Relaxed crystal structures

RbCdSbTe3 (Cmc21), relaxed in r2SCAN+rVV10:
{"group": "Cmc2_1", "cell": {"a": 4.515, "b": 15.804, "c": 11.778}, "sites": [["Rb", "4a", 0, 0.2495, 0], ["Cd", "4a", 0, 0.0449, 0.4916], ["Sb", "4a", 0, 0.4921, 0.7385], ["Te", "4a", 0, 0.1269, 0.7037], ["Te", "4a", 0, 0.1375, 0.2895], ["Te", "4a", 0, 0.4336, 0.5034]]}

NaPb2SbTe4 (C2/m), relaxed in r2SCAN+rVV10:
{"group": "C2/m", "cell": {"a": 14.997, "b": 4.468, "c": 7.951, "beta": 101.44}, "sites": [["Sb", "2a", 0, 0, 0], ["Na", "2d", 0, 0.5, 0.5], ["Pb", "4i", 0.2564, 0, 0.7497], ["Te", "4i", 0.1211, 0, 0.3612], ["Te", "4i", 0.3841, 0, 0.1182]]}

NaSbTe2 (I41/amd), relaxed in r2SCAN+rVV10:
{"group": "I4_1/amd", "origin": 1, "cell": {"a": 6.174, "c": 12.699}, "sites": [["Sb", "4a", 0, 0, 0], ["Na", "4b", 0, 0, 0.5], ["Te", "8e", 0, 0, 0.24]]}

TlCa2SbTe4 (Cmmm), relaxed in r2SCAN+rVV10:
{"group": "Cmmm", "cell": {"a": 12.803, "b": 9.112, "c": 4.478}, "sites": [["Sb", "2a", 0, 0, 0], ["Tl", "2b", 0.5, 0, 0], ["Ca", "4f", 0.25, 0.25, 0.5], ["Te", "4g", 0.2403, 0, 0], ["Te", "4j", 0, 0.2323, 0.5]]}

TlPb2SbTe4 (Cmmm), relaxed in r2SCAN+rVV10:
{"group": "Cmmm", "cell": {"a": 12.925, "b": 9.244, "c": 4.517}, "sites": [["Sb", "2a", 0, 0, 0], ["Tl", "2b", 0.5, 0, 0], ["Pb", "4f", 0.25, 0.25, 0.5], ["Te", "4g", 0.2397, 0, 0], ["Te", "4j", 0, 0.2301, 0.5]]}

Ca2InSbTe4 (Cmmm), relaxed in r2SCAN+rVV10:
{"group": "Cmmm", "cell": {"a": 12.725, "b": 8.98, "c": 4.474}, "sites": [["Sb", "2a", 0, 0, 0], ["In", "2b", 0.5, 0, 0], ["Ca", "4f", 0.25, 0.25, 0.5], ["Te", "4g", 0.2439, 0, 0], ["Te", "4j", 0, 0.2418, 0.5]]}

NaPb2SbTe4 (P2/m), relaxed in r2SCAN+rVV10:
{"group": "P2/m", "cell": {"a": 7.811, "b": 4.489, "c": 7.742, "beta": 108.86}, "sites": [["Sb", "1a", 0, 0, 0], ["Pb", "1g", 0.5, 0, 0.5], ["Na", "1e", 0.5, 0.5, 0], ["Pb", "1f", 0, 0.5, 0.5], ["Te", "2m", 0.247, 0, 0.7597], ["Te", "2n", 0.2424, 0.5, 0.2348]]}

LiPb2SbTe4 (C2/m), relaxed in r2SCAN+rVV10:
{"group": "C2/m", "cell": {"a": 14.906, "b": 4.429, "c": 7.662, "beta": 100.31}, "sites": [["Sb", "2a", 0, 0, 0], ["Li", "2d", 0, 0.5, 0.5], ["Pb", "4i", 0.2608, 0, 0.7501], ["Te", "4i", 0.1153, 0, 0.374], ["Te", "4i", 0.3861, 0, 0.1345]]}

PbLaSbTe4 (P2/m), relaxed in r2SCAN:
{"group": "P2/m", "cell": {"a": 7.759, "b": 4.536, "c": 7.702, "beta": 108.92}, "sites": [["Sb", "1a", 0, 0, 0], ["Pb", "1g", 0.5, 0, 0.5], ["La", "1f", 0, 0.5, 0.5], ["Te", "2m", 0.2482, 0, 0.7604], ["Te", "2n", 0.2485, 0.5, 0.2269]]}

LiPb2SbTe4 (R-3m), relaxed in r2SCAN+rVV10:
{"group": "R-3m", "cell": {"a": 4.419, "c": 44.659}, "sites": [["Sb", "3a", 0, 0, 0], ["Li", "3b", 0, 0, 0.5], ["Pb", "6c", 0, 0, 0.2435], ["Te", "6c", 0, 0, 0.1292], ["Te", "6c", 0, 0, 0.3723]]}

NaPb2SbTe4 (C2/m), relaxed in r2SCAN:
{"group": "C2/m", "cell": {"a": 15.137, "b": 4.496, "c": 8.032, "beta": 101.63}, "sites": [["Sb", "2a", 0, 0, 0], ["Na", "2d", 0, 0.5, 0.5], ["Pb", "4i", 0.2578, 0, 0.7511], ["Te", "4i", 0.1216, 0, 0.359], ["Te", "4i", 0.3848, 0, 0.1165]]}

NaPb2SbTe4 (Cmmm), relaxed in r2SCAN+rVV10:
{"group": "Cmmm", "cell": {"a": 12.808, "b": 9.171, "c": 4.491}, "sites": [["Sb", "2a", 0, 0, 0], ["Na", "2b", 0.5, 0, 0], ["Pb", "4f", 0.25, 0.25, 0.5], ["Te", "4g", 0.2434, 0, 0], ["Te", "4j", 0, 0.2356, 0.5]]}

NaPb2SbTe4 (Cm), relaxed in r2SCAN+rVV10:
{"group": "Cm", "cell": {"a": 15.129, "b": 4.474, "c": 7.875, "beta": 100.57}, "sites": [["Sb", "2a", 0.988, 0, 0.996], ["Na", "2a", 0.741, 0, 0.2445], ["Pb", "2a", 0.4952, 0, 0.4909], ["Pb", "2a", 0.2423, 0, 0.7439], ["Te", "2a", 0.3671, 0, 0.1075], ["Te", "2a", 0.1097, 0, 0.3499], ["Te", "2a", 0.8618, 0, 0.6292], ["Te", "2a", 0.6034, 0, 0.8793]]}
